Relaxed structures: P6/mmm NdGa2(0001) on P63mc CdSe(0001)B

4 cells of NdGa2(0001) on 4 of CdSe(0001)B, with [2-1-10] along [11-20]; the film is strained by +2.3% and +2.3% in the plane and −2.5% along its normal. The learned potential PET-MAD placed the film on the substrate, for up to three pairs of terminations. DFT then relaxed up to 6 Å on each side of the interface, with the rest of the substrate held and the rest of the film rigid, and the same atoms of each slab alone.

The interface (28 Cd, 24 Ga, 12 Nd and 28 Se atoms), relaxed in r2SCAN+rVV10:
92
Lattice="8.6569 0 0 4.3285 7.4971 0 0 0 50.4" pbc="T T F"
Se 6.383 1.331 6.502
Cd 6.482 1.27 8.905
Cd 2.161 1.371 10.397
Cd 4.221 4.948 10.404
Cd 8.777 4.93 10.394
Se 4.492 2.409 10.527
Se 8.476 2.395 10.515
Se 6.501 6.246 10.476
Se 10.818 6.468 10.511
Cd 4.355 2.484 13.207
Cd 8.631 2.483 13.203
Cd 6.494 6.247 13.188
Cd 10.822 6.278 13.2
Se 2.164 1.25 14.037
Se 6.493 1.25 14.037
Se 4.329 4.998 14.037
Se 8.657 4.998 14.037
Cd 2.164 1.25 16.689
Cd 6.493 1.25 16.689
Cd 4.329 4.998 16.689
Cd 8.657 4.998 16.689
Se 4.329 2.499 17.561
Se 8.657 2.499 17.561
Se 6.493 6.248 17.561
Se 10.821 6.248 17.561
Cd 4.329 2.499 20.214
Cd 8.657 2.499 20.214
Cd 6.493 6.248 20.214
Cd 10.821 6.248 20.214
Se 2.164 1.25 21.086
Se 6.493 1.25 21.086
Se 4.329 4.998 21.086
Se 8.657 4.998 21.086
Cd 2.164 1.25 23.738
Cd 6.493 1.25 23.738
Cd 4.329 4.998 23.738
Cd 8.657 4.998 23.738
Se 4.329 2.499 24.61
Se 8.657 2.499 24.61
Se 6.493 6.248 24.61
Se 10.821 6.248 24.61
Cd 10.801 6.234 27.239
Cd 4.395 2.535 27.305
Cd 8.563 2.53 27.302
Cd 6.475 6.147 27.302
Se 2.153 1.24 27.886
Se 6.48 1.199 28.224
Se 4.28 5.009 28.222
Se 8.67 5.003 28.214
Cd 2.174 1.251 30.447
Cd 6.523 0.498 30.877
Cd 9.232 5.327 30.883
Cd 3.697 5.396 30.877
Se 4.347 2.507 31.443
Se 8.677 2.484 31.469
Se 6.494 6.266 31.469
Nd 6.499 3.748 33.202
Nd 0.08 0.042 33.325
Nd 4.254 0.012 33.293
Nd 2.141 3.672 33.292
Ga 2.18 1.254 35.241
Ga 6.493 1.265 35.206
Ga 4.346 4.984 35.205
Ga 8.646 4.987 35.246
Ga 10.825 6.245 35.368
Ga 4.349 2.506 35.609
Ga 8.65 2.498 35.581
Ga 6.492 6.236 35.581
Nd 6.48 3.737 37.54
Nd 10.801 3.744 37.517
Nd 8.647 7.476 37.517
Nd 12.955 7.475 37.529
Ga 2.146 1.235 39.573
Ga 6.474 1.235 39.573
Ga 4.31 2.484 39.573
Ga 8.639 2.484 39.573
Ga 4.31 4.983 39.573
Ga 8.639 4.983 39.573
Ga 6.474 6.233 39.573
Ga 10.803 6.233 39.573
Nd 6.48 3.733 41.764
Nd 10.809 3.733 41.764
Nd 8.645 7.481 41.764
Nd 12.973 7.481 41.764
Ga 2.148 1.226 43.595
Ga 6.476 1.226 43.595
Ga 4.312 2.475 43.595
Ga 8.64 2.475 43.595
Ga 4.312 4.975 43.595
Ga 8.64 4.975 43.595
Ga 6.476 6.224 43.595
Ga 10.804 6.224 43.595

The strained slab of P6/mmm NdGa2(0001) alone (24 Ga and 12 Nd atoms), relaxed in r2SCAN+rVV10:
36
Lattice="8.6569 0 0 4.3285 7.4971 0 0 0 24" pbc="T T F"
Nd 10.817 3.75 7.132
Nd 6.485 3.75 7.133
Nd 8.65 7.495 7.132
Nd 12.98 7.493 7.132
Ga 2.161 1.251 8.972
Ga 6.489 1.25 8.972
Ga 4.32 2.497 8.971
Ga 8.649 2.497 8.967
Ga 4.325 4.999 8.975
Ga 8.654 4.999 8.973
Ga 6.485 6.246 8.97
Ga 10.813 6.246 8.972
Nd 8.651 -0.001 11.134
Nd 6.487 3.748 11.134
Nd 10.815 3.748 11.134
Nd 8.651 7.496 11.134
Ga 2.158 1.249 13.138
Ga 6.486 1.249 13.138
Ga 4.322 2.498 13.138
Ga 8.651 2.498 13.138
Ga 4.322 4.997 13.138
Ga 8.651 4.997 13.138
Ga 6.487 6.247 13.138
Ga 10.815 6.247 13.138
Nd 2.164 3.747 15.329
Nd 6.492 3.747 15.329
Nd 4.328 7.495 15.329
Nd 8.657 7.495 15.329
Ga 2.16 1.24 17.16
Ga 6.488 1.24 17.16
Ga 4.324 2.489 17.16
Ga 8.652 2.489 17.16
Ga 4.324 4.989 17.16
Ga 8.652 4.989 17.16
Ga 6.488 6.238 17.16
Ga 10.816 6.238 17.16

The interface (28 Cd, 24 Ga, 12 Nd and 28 Se atoms), relaxed in r2SCAN+rVV10:
92
Lattice="8.6569 0 0 4.3285 7.4971 0 0 0 48" pbc="T T F"
Se 6.492 0.997 6.931
Cd 4.493 2.607 6.94
Cd 8.494 2.604 6.943
Se 4.094 5.141 6.94
Se 8.878 5.14 6.939
Cd 6.485 6.068 6.946
Se 2.164 1.26 6.969
Cd 6.494 1.196 9.562
Cd 2.165 1.254 9.644
Cd 4.28 5.027 9.572
Cd 8.703 5.027 9.57
Se 4.347 2.511 10.475
Se 8.636 2.511 10.475
Se 6.49 6.231 10.475
Se 10.819 6.251 10.54
Cd 4.329 2.499 13.14
Cd 8.657 2.499 13.14
Cd 6.493 6.248 13.14
Cd 10.821 6.248 13.14
Se 2.164 1.25 14.012
Se 6.493 1.25 14.012
Se 4.329 4.998 14.012
Se 8.657 4.998 14.012
Cd 2.164 1.25 16.665
Cd 6.493 1.25 16.665
Cd 4.329 4.998 16.665
Cd 8.657 4.998 16.665
Se 4.329 2.499 17.537
Se 8.657 2.499 17.537
Se 6.493 6.248 17.537
Se 10.821 6.248 17.537
Cd 4.329 2.499 20.189
Cd 8.657 2.499 20.189
Cd 6.493 6.248 20.189
Cd 10.821 6.248 20.189
Se 2.164 1.25 21.061
Se 6.493 1.25 21.061
Se 4.329 4.998 21.061
Se 8.657 4.998 21.061
Cd 2.164 1.25 23.713
Cd 6.493 1.25 23.713
Cd 4.329 4.998 23.713
Cd 8.657 4.998 23.713
Se 4.349 2.484 24.526
Se 10.819 6.273 24.521
Se 8.64 2.489 24.63
Se 6.481 6.24 24.712
Cd 4.368 2.472 27.172
Cd 10.822 6.284 27.169
Cd 8.561 2.439 27.262
Cd 6.374 6.172 27.333
Cd 2.199 3.762 28.256
Se 6.478 1.237 28.629
Se 2.041 0.896 28.865
Se 8.293 5.057 28.871
Se 4.581 5.131 29.079
Nd 4.309 2.472 30.487
Nd 10.794 6.234 30.483
Nd 8.615 2.471 30.592
Nd 6.503 6.25 30.825
Ga 10.812 3.737 32.476
Ga 4.346 0.003 32.603
Ga 6.476 3.711 32.624
Ga 12.949 7.492 32.625
Ga 6.479 1.235 32.815
Ga 2.148 1.25 32.9
Ga 4.297 4.973 32.921
Ga 8.655 4.974 32.901
Nd 4.303 2.484 34.857
Nd 8.634 2.479 34.861
Nd 6.467 6.226 34.868
Nd 10.801 6.223 34.857
Ga 2.137 1.228 36.923
Ga 6.465 1.228 36.923
Ga 6.465 3.727 36.923
Ga 10.794 3.727 36.923
Ga 4.301 4.976 36.923
Ga 8.63 4.976 36.923
Ga 8.63 7.475 36.923
Ga 12.958 7.475 36.923
Nd 4.307 2.476 39.114
Nd 8.636 2.476 39.114
Nd 6.471 6.225 39.114
Nd 10.8 6.225 39.114
Ga 2.139 1.219 40.945
Ga 6.467 1.219 40.945
Ga 6.467 3.718 40.945
Ga 10.796 3.718 40.945
Ga 4.303 4.967 40.945
Ga 8.631 4.967 40.945
Ga 8.631 7.467 40.945
Ga 12.96 7.467 40.945

The interface (28 Cd, 24 Ga, 12 Nd and 28 Se atoms), relaxed in r2SCAN+rVV10:
92
Lattice="8.6569 0 0 4.3285 7.4971 0 0 0 48" pbc="T T F"
Se 6.492 0.997 6.726
Cd 4.493 2.607 6.735
Cd 8.494 2.604 6.738
Se 4.094 5.141 6.735
Se 8.878 5.14 6.735
Cd 6.485 6.068 6.741
Se 2.164 1.26 6.765
Cd 6.494 1.196 9.358
Cd 2.165 1.254 9.44
Cd 4.28 5.027 9.367
Cd 8.703 5.027 9.366
Se 4.347 2.511 10.27
Se 8.636 2.511 10.27
Se 6.49 6.231 10.271
Se 10.819 6.251 10.335
Cd 4.329 2.499 12.936
Cd 8.657 2.499 12.936
Cd 6.493 6.248 12.936
Cd 10.821 6.248 12.936
Se 2.164 1.25 13.808
Se 6.493 1.25 13.808
Se 4.329 4.998 13.808
Se 8.657 4.998 13.808
Cd 2.164 1.25 16.46
Cd 6.493 1.25 16.46
Cd 4.329 4.998 16.46
Cd 8.657 4.998 16.46
Se 4.329 2.499 17.332
Se 8.657 2.499 17.332
Se 6.493 6.248 17.332
Se 10.821 6.248 17.332
Cd 4.329 2.499 19.985
Cd 8.657 2.499 19.985
Cd 6.493 6.248 19.985
Cd 10.821 6.248 19.985
Se 2.164 1.25 20.856
Se 6.493 1.25 20.856
Se 4.329 4.998 20.856
Se 8.657 4.998 20.856
Cd 2.164 1.25 23.509
Cd 6.493 1.25 23.509
Cd 4.329 4.998 23.509
Cd 8.657 4.998 23.509
Se 4.326 2.498 24.388
Se 8.656 2.497 24.386
Se 6.49 6.248 24.386
Se 10.817 6.246 24.369
Cd 4.28 2.475 27.031
Cd 8.683 2.465 27.027
Cd 10.81 6.245 27.008
Cd 6.473 6.296 27.026
Se 2.155 1.25 28.008
Se 6.481 1.238 27.96
Se 4.31 5 27.959
Se 8.641 4.993 27.965
Cd 6.484 3.75 29.477
Ga 2.168 1.259 30.592
Ga 6.502 1.204 30.718
Ga 4.286 5.041 30.717
Ga 8.707 5.035 30.718
Ga 4.308 2.495 31.076
Ga 8.679 2.493 31.094
Ga 6.491 6.281 31.094
Ga 10.816 6.252 31.133
Nd 0.01 0.014 32.696
Nd 4.308 0.018 32.691
Nd 2.162 3.734 32.691
Nd 6.485 3.752 32.712
Ga 2.153 1.251 34.813
Ga 6.481 1.251 34.813
Ga 4.317 2.501 34.813
Ga 8.645 2.501 34.813
Ga 4.317 5 34.813
Ga 8.645 5 34.813
Ga 6.481 6.25 34.813
Ga 10.809 6.25 34.813
Nd 4.324 0.001 36.961
Nd 8.653 0.001 36.961
Nd 6.489 3.749 36.961
Nd 10.817 3.749 36.961
Ga 4.32 2.495 39.245
Ga 8.648 2.495 39.245
Ga 6.484 6.244 39.245
Ga 10.812 6.244 39.245
Ga 2.155 1.247 39.27
Ga 6.483 1.247 39.27
Ga 4.319 4.995 39.27
Ga 8.647 4.995 39.27
Nd 4.317 0.002 41.144
Nd 8.646 0.002 41.144
Nd 6.481 3.75 41.144
Nd 10.81 3.75 41.144

The strained slab of P6/mmm NdGa2(0001) alone (24 Ga and 12 Nd atoms), relaxed in r2SCAN+rVV10:
36
Lattice="8.6569 0 0 4.3285 7.4971 0 0 0 24" pbc="T T F"
Ga 2.15 1.257 6.954
Ga 6.479 1.257 6.954
Ga 4.303 2.5 6.955
Ga 8.632 2.5 6.954
Ga 4.314 5.005 6.954
Ga 8.643 5.005 6.954
Ga 6.468 6.248 6.955
Ga 10.796 6.248 6.955
Nd 4.309 0.004 8.704
Nd 8.637 0.004 8.704
Nd 6.473 3.752 8.704
Nd 10.801 3.752 8.704
Ga 2.144 1.254 10.847
Ga 6.472 1.254 10.847
Ga 4.308 2.504 10.847
Ga 8.636 2.504 10.847
Ga 4.308 5.003 10.847
Ga 8.636 5.003 10.847
Ga 6.472 6.252 10.847
Ga 10.801 6.252 10.847
Nd 4.315 0.004 12.995
Nd 8.644 0.004 12.995
Nd 6.48 3.752 12.995
Nd 10.808 3.752 12.995
Ga 2.146 1.25 15.303
Ga 6.474 1.25 15.303
Ga 4.311 2.498 15.279
Ga 8.639 2.498 15.279
Ga 4.31 4.998 15.303
Ga 8.639 4.998 15.303
Ga 6.475 6.247 15.279
Ga 10.803 6.247 15.279
Nd 4.308 0.004 17.178
Nd 8.637 0.004 17.178
Nd 6.473 3.753 17.178
Nd 10.801 3.753 17.178
